Relaxed structures: Ga3Al on amorphous Al2O3

The learned potential PET-MAD made the oxide and the electrode by melting and quenching. DFT then relaxed the atoms toward forces of 0.1 eV/Å.

A periodic stack of oxide and electrode (Al75Ga49O87), relaxed in r2SCAN:
211
Lattice="10.5 0 0 0 10.5 0 0 0 28.5893" pbc="T T T"
O 8.615 2.117 0.143
O 0.498 6.421 0.328
Al 1.221 2.753 0.362
O 6.107 6.44 0.386
O 8.543 8.073 0.393
O 8.719 5.551 0.54
O 4.054 9.916 0.497
Al 8.139 9.873 0.476
O 3.021 2.248 0.668
Al 4.361 1.049 0.789
O 10.357 3.712 1.095
Al 4.802 5.509 1.096
O 1.474 9.143 1.062
O 0.641 1.217 1.347
Al 7.145 7.497 1.293
O 3.184 6.099 1.424
O 6.659 9.124 1.52
Al 10.152 5.377 1.703
Al 8.9 2.056 1.906
O 8.287 0.363 1.98
O 5.54 1.164 2.081
O 7.554 3.189 2.438
O 5.489 4.754 2.48
Al 1.724 9.226 2.771
Al 6.636 10.339 2.781
O 0.826 5.988 2.907
O 7.101 6.762 2.899
Al 7.385 4.903 3.049
Al 2.517 6.25 3.029
Al 0.723 1.036 3.15
Al 6.168 2.364 3.218
O 9.121 5.252 3.299
O 2.422 0.258 3.366
O 9.941 2.247 3.354
O 0.139 9.794 3.47
O 2.494 7.902 3.7
O 3.063 4.936 4.029
O 5.783 9.194 4.063
O 6.949 1.045 4.151
O 4.801 2.874 4.197
Al 4.876 4.674 4.167
Al 6.318 7.503 4.28
Al 10.337 5.905 4.412
O 6.737 4.454 4.655
O 5.014 6.404 4.773
O 1.146 1.711 5.002
Al 10.289 2.826 4.998
Al 10.345 9.256 5.126
Al 2.369 0.503 5.154
O 0.184 7.478 5.191
O 0.554 4.462 5.27
Al 2.193 7.959 5.539
Al 5.071 9.801 5.624
O 4.01 0.739 5.737
Al 2.327 4.666 5.668
O 7.32 7.6 5.711
Al 7.575 1.091 5.802
O 8.765 2.508 5.814
O 1.505 9.579 5.799
Al 4.65 2.423 5.917
O 8.957 10.05 5.863
Al 7.501 3.774 6.127
O 3.967 8.492 6.101
O 2.618 6.359 6.248
O 6.349 2.423 6.437
O 3.544 3.673 6.36
Al 4.374 6.781 6.411
O 6.522 10.234 6.535
Al 7.784 9.022 6.699
O 8.193 5.112 6.905
Al 7.324 6.527 7.274
O 5.578 6.28 7.523
O 7.95 7.995 8.063
Ga 6.23 2.068 9.376
Ga 0.848 3.676 9.359
Ga 8.55 3.271 9.566
Ga 3.811 3.446 9.647
Ga 5.246 5.962 9.595
Al 2.04 1.218 9.846
Ga 4.462 0.237 9.915
Ga 2.63 6.154 9.982
Ga 7.69 8.214 10.079
Ga 7.885 0.252 10.254
Al 2.347 8.931 10.331
Ga 8.064 5.736 10.376
Ga 0.098 6.601 10.358
Ga 10.331 9.481 10.351
Ga 4.976 8.317 10.46
Al 10.188 1.684 11.008
Al 6.204 4.037 11.151
Al 4.29 1.995 12.043
Ga 1.253 3.988 11.983
Ga 7.834 2.186 12.265
Ga 3.889 4.942 12.603
Ga 4.154 7.528 12.846
Ga 10.001 7.995 12.902
Ga 7.204 5.769 13.051
Ga 3.904 10.095 13.085
Ga 6.539 0.301 13.259
Ga 0.297 10.38 13.339
Ga 7.494 8.469 13.417
Ga 10.454 5.557 13.555
Al 2.291 1.93 13.741
Ga 10.097 2.404 13.709
Al 5.878 3.351 13.823
Al 1.934 8.006 14.046
Ga 8.338 4.079 14.727
Ga 5.681 7.115 14.93
Al 3.209 4.262 14.972
Al 8.865 0.166 15.329
Ga 2.337 10.259 15.463
Ga 6.454 1.49 15.625
Ga 1.435 5.961 15.798
Ga 7.806 8.316 16.123
Ga 5.455 4.974 16.238
Ga 9.277 6.257 16.166
Ga 2.905 2.04 16.344
Ga 2.575 8.076 16.743
Ga 0.512 0.818 17.096
Ga 5.329 8.442 17.255
Ga 4.932 0.551 17.375
Ga 7.965 4.343 17.37
Ga 8.212 1.618 17.471
Al 2.98 4.615 17.653
Ga 8.993 9.435 18.028
Ga 0.348 5.256 18.213
Ga 7.314 6.943 18.579
Ga 0.09 2.834 18.657
Al 5.616 4.119 18.703
Ga 1.157 9.131 18.696
Ga 3.379 2.321 18.905
Ga 4.724 6.564 18.971
Al 2.204 6.735 19.346
Al 9.784 7.309 19.378
Al 5.784 1.528 19.732
Ga 1.546 0.846 19.827
Al 8.042 3.21 19.819
Al 8.138 0.447 19.913
Ga 10.077 1.758 21.017
O 2.034 6.063 21.046
O 9.663 7.235 21.236
O 5.334 1.551 21.472
O 7.838 4.09 21.481
O 4.768 4.261 21.652
Al 6.402 5.011 21.916
O 6.749 6.703 21.931
Al 3.467 5.454 21.951
Al 0.583 6.461 22.008
Al 6.477 0.193 22.118
Al 8.261 7.636 22.29
O 7.246 9.068 22.403
Al 9.312 3.608 22.473
Al 5.396 2.751 22.797
O 10.469 4.967 22.797
O 4.117 6.902 22.829
Al 5.644 7.997 22.799
O 4.948 9.7 22.881
O 6.808 1.482 23.412
O 2.59 4.941 23.435
O 1.163 7.423 23.355
O 6.071 4.365 23.662
O 4.206 1.993 23.923
O 8.89 7.259 23.932
Al 4.178 0.124 24.098
O 8.933 3.297 24.135
Al 1.016 4.645 24.214
Al 2.715 6.71 24.185
O 6.219 7.384 24.369
O 2.474 0.429 24.653
Al 7.918 2.038 24.669
Al 5.666 5.725 24.73
Al 2.654 2.209 24.821
O 1.115 3 24.881
Al 10.46 7.322 24.852
O 3 8.321 25.157
O 1.151 6.026 25.318
O 0.148 9.104 25.342
O 4.067 6.011 25.424
Al 7.753 7.346 25.377
O 9.248 1.139 25.588
Al 1.821 9.573 25.566
O 5.066 0.132 25.662
O 7.747 9.14 25.817
O 6.782 2.24 26.029
Al 5.097 1.825 26.137
Al 10.344 2.52 26.126
O 6.833 5.838 26.107
O 3.575 2.719 26.233
Al 9.288 9.955 26.173
O 9.304 7.081 26.395
Al 4.022 7.483 26.37
Al 6.237 9.65 26.627
O 9.712 3.93 26.842
O 5.388 8.238 26.999
O 1.91 9.9 27.282
O 0.804 1.778 27.479
Al 6.329 5.26 27.647
O 2.909 7.341 27.752
O 7.019 0.169 27.859
Al 7.045 2.034 27.862
Al 3.614 3.301 27.916
O 9.635 10.053 27.922
O 5.163 1.965 27.984
O 7.132 3.831 28.079
O 4.649 4.713 28.107
Al 9.487 6.867 28.108
O 2.08 4.231 28.165
Al 0.702 0.165 28.441
Al 8.918 3.878 28.352
Al 2.11 5.947 28.488
Al 2.794 8.969 28.5

A periodic stack of oxide and electrode (Al75Ga49O87), relaxed in r2SCAN:
211
Lattice="10.5 0 0 0 10.5 0 0 0 28.0215" pbc="T T T"
O 10.119 1.182 0.129
O 7.329 2.646 0.348
O 2.62 2.045 0.422
O 7.034 7.745 0.556
O 2.426 10.098 0.617
Al 2.416 8.191 0.75
Al 8.462 1.415 0.969
O 4.314 8.283 0.994
Al 0.533 10.185 0.998
O 5.333 3.856 1.163
Al 7.165 4.336 1.199
O 0.505 3.354 1.387
Al 1.619 4.822 1.353
O 2.519 6.537 1.492
O 0.841 8.52 1.706
Al 2.661 1.028 1.813
O 0.075 5.622 1.934
O 6.925 5.771 2.341
Al 7.405 7.448 2.291
O 1.087 0.666 2.505
O 8.898 0.845 2.526
O 8.195 3.735 2.496
Al 4.391 3.548 2.619
Al 9.908 4.089 2.621
O 2.873 4.444 2.735
Al 0.2 7.2 2.663
Al 4.706 8.461 2.7
O 3.905 1.805 2.883
O 8.998 7.625 3.046
O 6.409 8.71 3.075
Al 2.915 6.161 3.156
Al 10.245 1.246 3.543
O 4.371 6.981 3.631
O 3.826 9.688 3.605
Al 7.344 4.714 3.94
O 1.446 6.766 3.899
O 10.354 2.987 3.964
O 5.43 3.999 3.984
Al 4.426 0.788 4.218
O 9.19 5.345 4.321
O 6.162 0.697 4.587
Al 6.627 9.482 4.739
Al 8.666 7.056 4.803
O 6.996 6.367 4.868
O 10.203 0.35 5.084
O 7.842 3.491 5.238
Al 5.333 6.833 5.217
O 8.104 8.817 5.309
Al 9.743 3.964 5.379
Al 3.537 9.171 5.499
Al 4.577 4.021 5.614
O 5.267 8.599 5.578
O 3.564 0.448 5.736
Al 6.918 2.055 5.744
Al 1.224 6.763 5.685
O 10.158 7.616 5.689
O 3.013 3.25 5.863
Al 9.704 9.315 5.866
O 0.775 5.041 5.996
O 2.411 8.022 6.023
O 4.515 5.648 6.096
O 5.333 2.578 6.334
O 8.006 1.115 6.634
Al 9.714 1.207 6.685
O 10.367 2.831 6.659
Al 3.702 1.806 6.947
Al 1.548 3.619 6.895
O 10.046 10.066 7.428
O 2.155 2.111 7.812
Ga 2.072 5.434 8.913
Ga 5.027 0.739 8.96
Al 6.813 5.469 9.101
Al 9.587 9.622 9.099
Ga 7.774 7.842 9.517
Ga 1.896 1.729 9.657
Ga 5.307 8.565 9.679
Ga 8.37 3.568 9.841
Ga 2.603 7.88 9.761
Ga 7.392 0.541 9.979
Ga 5.862 3.075 9.972
Al 10.492 7.118 10.004
Ga 4.482 5.996 10.129
Ga 9.919 1.5 10.228
Ga 3.309 3.703 10.474
Ga 0.317 4.301 10.54
Ga 3.378 10.349 10.625
Al 0.85 9.56 11.082
Al 8.456 5.945 11.487
Al 6.686 8.199 12.128
Ga 7.403 0.361 12.606
Ga 7.548 3.389 12.722
Ga 4.393 4.496 12.713
Ga 9.251 8.494 12.807
Ga 9.929 0.797 12.884
Ga 4.233 7.295 12.933
Ga 1.533 7.627 12.854
Ga 10.261 3.633 13.034
Ga 2.173 0.335 13.08
Ga 4.782 10.043 13.057
Ga 5.276 2.107 13.28
Al 6.614 5.841 13.584
Ga 2.348 2.924 13.688
Ga 9.682 6.145 14.031
Ga 1.79 5.581 14.517
Ga 0.051 9.756 14.989
Ga 2.767 9.07 15.096
Ga 9.303 2.447 15.309
Ga 7.567 0.271 15.457
Al 4.447 5.012 15.476
Ga 8.135 8.213 15.464
Ga 6.697 2.923 15.744
Ga 5.058 10.245 15.914
Ga 4.099 2.418 15.952
Ga 6.832 6.058 16.183
Ga 1.388 2.488 16.273
Al 4.609 7.6 16.419
Ga 10.435 6.339 16.572
Ga 8.761 4.366 17.016
Ga 2.513 5.966 17.062
Al 1.126 10.228 17.309
Al 8.948 9.88 17.568
Al 9.872 1.845 18.015
Al 3.664 0.671 18.147
Ga 5.874 2.913 18.337
Al 3.059 3.427 18.445
Ga 5.52 9.269 18.492
Ga 0.052 7.901 18.617
Ga 0.585 4.253 18.802
Ga 7.235 5.753 18.822
Ga 3.888 7.281 18.996
Al 7.31 0.861 19.094
Al 7.848 8.188 19.233
Ga 8.342 3.543 19.407
Ga 4.817 4.988 19.483
Al 2.16 9.01 19.507
Al 3.39 0.849 20.806
O 7.387 0.653 20.944
O 8.065 8.542 21.021
O 2.076 10.097 20.98
O 4.753 2.009 21.123
O 9.979 1.047 21.519
O 4.993 4.6 21.477
Al 9.162 2.648 21.57
O 2.338 2.232 21.672
Al 8.727 10.13 21.68
O 4.702 10.139 21.757
Al 5.909 0.95 21.874
Al 3.884 3.289 21.979
O 10.182 4.034 22.046
Al 0.813 0.025 22.088
O 5.806 7.328 22.189
Al 7.636 7.297 22.154
Al 1.3 3.519 22.389
O 10.218 9.183 22.398
O 7.618 5.515 22.473
O 2.624 4.655 22.576
Al 5.827 5.586 22.576
Al 4.812 8.706 22.73
O 8.514 2.737 23.287
O 6.253 1.573 23.442
O 8.285 10.332 23.397
Al 8.731 4.515 23.532
O 8.2 7.73 23.744
O 1.353 0.255 23.791
O 4.205 3.136 23.795
O 3.394 8.7 23.816
Al 9.428 9.012 24.032
O 1.07 3.004 24.111
Al 3.528 4.73 24.082
O 5.098 5.581 24.218
O 5.774 9.133 24.181
Al 7.912 1.332 24.273
O 9.98 5.18 24.631
Al 1.939 9.27 24.594
Al 0.7 1.488 24.896
Al 5.312 2.173 24.853
O 0.437 8.422 24.926
Al 7.105 8.365 25.009
O 7.64 4.629 25.13
Al 0.861 4.326 25.247
Al 4.394 9.645 25.237
O 9.548 1.042 25.341
O 2.403 5.233 25.324
O 4.235 0.913 25.46
O 6.838 1.331 25.754
Al 6.024 5.245 25.77
O 8.478 9.179 25.75
O 6.769 6.985 26.099
O 2.796 9.633 26.097
O 5.364 3.57 26.228
Al 9.039 4.852 26.262
O 1.597 1.624 26.361
O 10.397 3.726 26.641
Al 0.312 7.874 26.614
O 5.536 9.215 26.658
O 9.588 6.627 26.844
Al 9.236 10.492 26.796
Al 3.081 0.799 27.038
Al 2.877 5.846 26.969
O 4.607 6.253 26.995
Al 6.317 0.278 27.074
O 1.909 7.358 27.202
Al 7.971 6.872 27.407
O 10.419 9.338 27.499
O 7.783 5.136 27.71
Al 5.4 7.733 27.666
Al 0.954 2.653 27.807
Al 5.61 2.768 27.809
O 2.145 4.504 27.76
O 7.828 0.087 27.942
O 4.98 1.123 27.88

A periodic stack of oxide and electrode (Al75Ga49O87), relaxed in r2SCAN:
211
Lattice="10.5 0 0 0 10.5 0 0 0 28.5644" pbc="T T T"
O 8.592 8.659 0.102
O 0.78 1.109 0.324
O 6.242 0.454 0.353
O 5.93 7.751 0.445
O 8.434 2.276 0.535
Al 6.847 9.241 0.506
Al 6.651 6.191 0.584
Al 9.639 7.436 0.8
Al 9.959 1.815 1.222
Al 2.279 1.762 1.321
Al 3.642 6.403 1.311
O 5.165 5.336 1.375
Al 2.124 9.065 1.528
O 8.204 6.56 1.577
Al 7.258 1.212 1.774
O 0.637 7.973 1.759
O 3.266 3.066 2.089
O 6.163 2.523 2.195
O 7.16 9.836 2.221
O 2.439 0.185 2.284
Al 4.954 3.715 2.33
O 3.4 7.997 2.273
O 0.748 2.437 2.414
O 2.363 5.564 2.357
O 9.037 1.131 2.588
Al 1.219 6.749 3.01
O 10.169 5.997 3.335
Al 8.412 6.318 3.266
Al 2.541 3.949 3.472
Al 10.25 1.618 3.739
O 4.299 4.454 3.87
Al 7.069 9.32 3.887
Al 2.435 0.56 4.025
O 8.048 4.742 3.97
Al 3.759 8.173 4.099
O 8.169 7.804 4.19
O 5.6 8.347 4.271
O 1.861 7.691 4.357
O 0.722 0.329 4.521
O 2.775 2.215 4.535
Al 9.999 4.698 4.558
O 1.364 4.675 4.726
O 7.336 0.238 4.847
O 9.948 2.926 4.821
O 3.493 9.878 4.782
Al 4.508 5.183 5.439
O 4.013 6.891 5.432
O 5.537 2.486 5.637
Al 7.573 4.615 5.703
Al 3.869 2.442 5.933
O 6.146 5.654 5.93
O 9.089 5.712 5.941
Al 8.708 7.493 5.896
Al 5.662 7.573 5.928
Al 6.909 1.479 6.001
O 10.184 8.42 6.04
Al 1.362 7.728 6.059
Al 0.301 10.12 6.155
O 7.973 3.004 6.406
O 3.418 4.137 6.415
Al 1.698 4.626 6.507
Al 9.716 2.553 6.593
Al 3.539 9.921 6.618
O 7.248 8.085 6.678
O 1.865 9.322 6.697
O 9.93 0.877 6.87
O 4.93 8.918 7.02
O 3.475 1.14 7.104
O 1.525 6.312 7.071
O 0.434 3.651 7.204
O 6.827 0.548 7.504
Al 6.521 9.34 7.842
Al 3.33 1.412 8.965
Al 1.407 6.417 8.979
Ga 7.245 1.211 9.389
Ga 0.135 4.031 9.364
Ga 8.964 6.278 9.484
Ga 7.932 3.784 9.634
Ga 2.79 4.015 9.713
Ga 9.489 0.201 9.792
Ga 5.316 3.269 9.764
Al 6.313 5.961 9.815
Ga 10.433 8.327 9.801
Ga 2.324 9.624 9.847
Ga 3.786 6.531 9.934
Al 0.999 1.712 10.232
Al 7.442 8.572 10.172
Ga 5.129 0.077 10.332
Ga 8.522 3.804 12.274
Al 3.118 4.808 12.33
Ga 0.628 7.226 12.271
Ga 3.255 7.666 12.307
Ga 9.688 1.386 12.536
Ga 4.275 2.279 12.523
Ga 5.897 7.2 12.635
Ga 6.985 9.749 12.619
Ga 1.653 9.977 12.576
Ga 5.92 4.465 12.734
Ga 8.534 6.544 12.714
Ga 9.54 9.264 12.937
Ga 4.335 10.122 12.923
Al 6.871 1.827 13.047
Al 1.702 2.324 13.048
Ga 0.414 4.733 13.067
Al 3.665 6.458 14.618
Al 10.068 1.513 15.274
Ga 7.092 9.122 15.383
Al 6.893 4.086 15.631
Ga 9.844 8.591 15.62
Ga 4.568 1.34 15.732
Ga 7.231 1.43 15.694
Ga 8.366 6.379 15.684
Ga 1.853 10.497 15.696
Ga 9.677 4.121 15.788
Ga 4.348 9.069 15.842
Ga 1.615 5.127 15.905
Ga 1.788 7.901 15.885
Ga 2.107 2.485 15.966
Ga 4.295 4.263 16.042
Al 5.772 6.759 16.27
Al 8.863 0.027 17.212
Al 8.101 7.81 18.203
Al 1.432 6.581 18.288
Ga 7.446 2.159 18.436
Al 8.177 4.866 18.367
Ga 5.33 8.321 18.519
Ga 4.836 0.935 18.615
Ga 2.175 1.379 18.641
Ga 5.404 3.799 18.656
Ga 0.12 9.11 18.746
Ga 2.79 9.191 18.664
Ga 2.844 4.018 18.808
Ga 0.172 4.176 18.885
Al 10.036 1.557 19.168
Ga 7.067 10.052 19.194
Ga 3.636 6.527 19.636
Ga 6.317 6.071 19.786
Ga 9.854 6.67 19.831
O 9.373 1.293 20.856
Al 8.517 10.105 21.285
O 10.192 9.433 21.584
O 3.263 6.809 21.65
Al 8.216 2.288 21.782
O 6.907 3.509 21.819
O 6.677 6.155 21.792
O 4.823 1.381 21.905
O 2.652 10.104 21.872
O 1.321 1.821 22.07
O 3.644 3.682 22.052
O 5.265 8.972 22.075
Al 0.92 0.009 22.16
Al 9.653 7.745 22.236
Al 3.503 8.527 22.228
O 7.474 0.74 22.323
Al 3.086 1.469 22.28
Al 5.277 3.075 22.307
O 8.039 8.595 22.314
Al 6.521 7.748 22.519
Al 5.846 0.108 22.615
O 9.255 3.491 22.566
Al 3.021 5.263 22.606
Al 7.777 4.931 22.736
Al 0.475 3.209 22.876
O 1.267 4.855 23.006
O 9.105 6.126 23.037
O 0.445 7.653 23.638
Al 0.121 5.943 23.921
O 3.17 8.225 23.94
O 0.841 10.271 23.902
O 3.098 1.424 24.082
O 5.466 2.962 24.056
O 3.954 5.56 24.087
O 5.545 0.147 24.326
O 6.07 7.639 24.251
O 7.043 4.998 24.395
O 0.542 2.624 24.535
Al 1.538 8.686 24.668
Al 1.572 1.04 24.905
Al 4.369 7.16 24.921
Al 4.625 1.69 25
Al 5.1 4.445 25.061
Al 6.904 6.482 25.337
O 10.465 5.307 25.555
O 3.993 3.242 25.941
Al 5.563 9.762 25.882
O 2.08 9.912 25.976
Al 0.324 3.521 26.066
O 5.362 5.949 26.06
O 1.816 7.369 26.091
O 8.371 7.074 26.186
O 4.41 8.442 26.249
O 4.768 0.724 26.526
O 1.435 1.793 26.568
O 7.033 9.441 26.725
O 10.081 9.789 26.763
O 9.284 3.698 26.937
Al 9.153 5.582 26.929
Al 8.643 8.841 26.875
Al 2.784 2.898 27.113
Al 2.866 8.463 27.082
O 1.663 4.287 27.172
Al 1.501 6.09 27.314
Al 1.027 0.057 27.395
O 6.226 2.882 27.489
Al 7.794 3.386 27.888
Al 5.243 1.562 27.99
O 7.642 5.203 28.016
O 10.347 6.368 28.085
O 2.843 6.788 28.326
O 2.165 9.432 28.397
O 3.462 1.966 28.456

A periodic stack of oxide and electrode (Al75Ga49O87), relaxed in r2SCAN:
211
Lattice="10.5 0 0 0 10.5 0 0 0 27.7722" pbc="T T T"
O 7.832 2.94 0.112
O 6.618 5.44 0.101
O 8.301 0.293 0.228
Al 7.762 6.793 0.431
Al 5.043 5.029 0.892
O 3.251 5.447 0.949
O 4.612 0.659 0.972
O 3.844 8.518 1.097
O 5.257 3.194 1.23
Al 0.879 2.129 1.289
Al 2.226 7.584 1.271
Al 2.929 10.178 1.275
O 0.674 6.412 1.403
O 7.008 8.227 1.431
O 1.487 3.748 1.48
Al 6.967 2.943 1.679
Al 8.676 0.512 1.897
Al 5.314 8.021 1.931
O 2.264 1.232 1.996
O 1.557 9.155 2.056
O 8.379 6.404 2.223
O 9.967 1.699 2.344
O 7.107 1.256 2.386
O 5.511 6.26 2.368
Al 5.454 0.618 2.538
Al 2.167 5.136 2.489
O 9.234 9.491 2.466
Al 10.072 6.131 2.8
O 7.289 4.008 2.929
O 2.765 6.845 2.928
Al 8.199 8.136 2.891
O 5.379 9.424 3.087
Al 2.949 2.313 3.257
O 3.335 4.057 3.38
Al 6.837 5.563 3.488
Al 0.374 9.092 3.479
O 4.483 1.533 3.703
O 0.689 5.093 3.693
O 9.794 7.581 3.839
Al 10.391 1.667 4.079
O 1.577 2.11 4.343
O 7.313 8.117 4.466
O 10.355 10.47 4.537
Al 2.992 7.426 4.559
O 1.566 8.424 4.756
Al 5.869 9.102 4.786
O 8.126 5.616 4.869
O 9.062 2.298 5.031
Al 4.024 4.557 4.972
O 5.708 5.08 4.957
O 6.227 0.246 5.351
O 2.792 5.811 5.408
O 4.291 8.442 5.363
Al 4.829 1.64 5.516
Al 1.064 5.11 5.455
Al 8.895 7.115 5.624
Al 7.23 4.272 5.737
Al 7.573 1.411 5.76
O 6.356 2.668 5.777
O 3.667 3.064 5.839
Al 2.082 2.106 6.121
O 0.11 6.4 6.123
O 3.393 0.668 6.164
O 0.877 3.618 6.34
Al 0.849 7.98 6.331
Al 9.976 10.453 6.333
O 9.764 8.726 6.391
O 0.63 1.226 6.767
Al 3.594 9.502 6.807
Al 9.841 2.66 6.851
O 8.63 0.856 7
O 8.404 3.809 7.036
O 2.134 8.607 7.299
Ga 8.247 6.89 8.251
Ga 5.128 9.713 8.778
Ga 8.254 4.075 9.013
Ga 1.897 8.197 9.331
Ga 5.247 1.749 9.539
Ga 2.374 5.381 9.52
Ga 2.665 2.528 9.62
Ga 4.759 4.34 9.643
Ga 0.04 2.92 9.7
Ga 10.386 5.714 9.698
Ga 4.375 7.24 9.684
Ga 0.425 0.307 9.783
Ga 7.104 8.669 9.796
Al 9.818 8.395 9.882
Ga 6.751 5.922 10.164
Ga 3.158 10.352 10.306
Ga 7.657 2.006 10.472
Ga 7.903 10.148 11.859
Ga 3.55 6.592 12.214
Al 10.053 6.555 12.217
Ga 5.586 2.527 12.344
Ga 2.989 2.949 12.252
Ga 0.112 2.763 12.393
Ga 5.993 7.834 12.426
Ga 10.259 9.223 12.436
Ga 1.567 0.483 12.617
Ga 7.665 5.771 12.685
Al 3.721 9.358 12.724
Ga 8.111 3.102 13.041
Al 1.548 5.013 13.026
Ga 5.214 4.95 13.35
Ga 5.992 0.054 13.452
Al 1.618 7.768 13.647
Al 3.634 1.305 14.263
Ga 9.061 9.336 14.746
Ga 9.47 1.51 14.816
Ga 7.27 7.574 14.854
Ga 8.739 5.368 15.212
Ga 2.052 3.438 15.474
Al 3.688 5.567 15.517
Al 0.786 5.695 15.622
Ga 3.117 9.215 15.553
Ga 7.662 3.11 15.804
Al 4.969 3.233 15.785
Ga 7.257 0.367 15.872
Ga 1.239 1.076 15.882
Ga 0.586 8.347 16.034
Ga 5.041 7.628 16.151
Ga 4.713 0.607 16.464
Al 7.54 7.155 17.494
Ga 9.363 2.923 17.921
Ga 1.102 4.03 18.045
Ga 1.698 9.997 17.952
Ga 3.634 4.211 18.203
Ga 7.074 4.241 18.246
Al 1.382 6.688 18.175
Ga 7.63 9.811 18.269
Al 3.595 8.018 18.444
Ga 9.895 8.434 18.428
Ga 5.049 2.233 18.607
Al 9.403 5.62 18.708
Ga 5.278 6.088 18.659
Al 10.086 0.559 18.854
Al 3.974 0.037 19.256
Al 7.478 1.646 19.298
Al 5.971 8.405 19.68
O 9.252 5.949 20.473
O 0.067 0.788 20.672
O 3.018 0.602 20.802
Al 10.245 7.473 20.919
O 7.889 1.933 21.125
Al 1.444 10.232 21.127
O 1.31 8.465 21.177
O 6.263 7.968 21.439
Al 9.599 1.88 21.648
Al 3.639 1.995 21.738
O 5.065 3.111 21.747
O 10.245 3.544 21.806
Al 9.12 4.967 21.895
O 0.786 6.116 22.027
O 9.177 8.246 22.038
Al 6.748 2.854 22.133
O 3.429 6.061 22.052
O 2.676 3.453 22.174
Al 4.905 7.157 22.255
Al 2.217 7.386 22.306
O 7.562 4.346 22.35
Al 1.225 4.384 22.392
O 3.736 8.506 22.508
Al 4.236 4.521 22.647
Al 7.581 8.47 22.623
O 1.63 0.021 22.92
O 5.581 5.7 23.029
O 7.164 10.006 23.212
O 4.071 1.09 23.278
O 9.534 1.192 23.31
Al 3.302 9.958 23.415
O 9.078 5.827 23.467
Al 7.28 5.61 23.742
O 6.66 2.104 23.765
O 1.573 7.609 23.943
Al 7.875 0.808 23.977
Al 0.169 6.423 24.04
O 7.06 7.443 24.043
Al 0.515 0.621 24.139
O 0.872 4.689 24.102
O 4.451 3.805 24.345
Al 4.987 2.101 24.437
O 1.136 2.029 25.08
O 3.289 9.438 25.063
O 6.956 4.775 25.335
Al 0.452 3.658 25.463
O 0.715 10.071 25.544
Al 5.144 4.962 25.6
Al 6.289 7.761 25.622
Al 1.437 8.367 25.617
O 8.205 0.592 25.68
O 10.473 7.123 25.652
O 4.975 6.668 25.77
O 9.282 3.31 25.947
O 4.783 1.405 26.07
O 5.843 9.442 26.248
Al 4.223 10.152 26.354
Al 1.517 1.007 26.565
O 1.145 4.742 26.717
Al 8.022 4.451 26.814
O 7.718 7.979 26.753
Al 7.553 9.77 26.794
Al 8.889 1.763 26.947
O 4.36 4.135 26.979
Al 0.325 6.326 27.233
O 1.712 7.625 27.272
O 2.684 10.37 27.298
O 2.602 2.399 27.376
O 9.095 5.748 27.477
O 0.124 1.543 27.567
Al 4.401 2.249 27.659
Al 2.495 4.176 27.681
